Relaxed crystal structures

GaHf2SbO8 (Immm), relaxed in r2SCAN:
{"group": "Immm", "cell": {"a": 6.635, "b": 6.747, "c": 6.277}, "sites": [["Ga", "2a", 0, 0, 0], ["Sb", "2c", 0.5, 0.5, 0], ["Hf", "4j", 0.5, 0, 0.2433], ["O", "4e", 0.2959, 0, 0], ["O", "4f", 0.2006, 0.5, 0], ["O", "8l", 0, 0.1892, 0.2553]]}
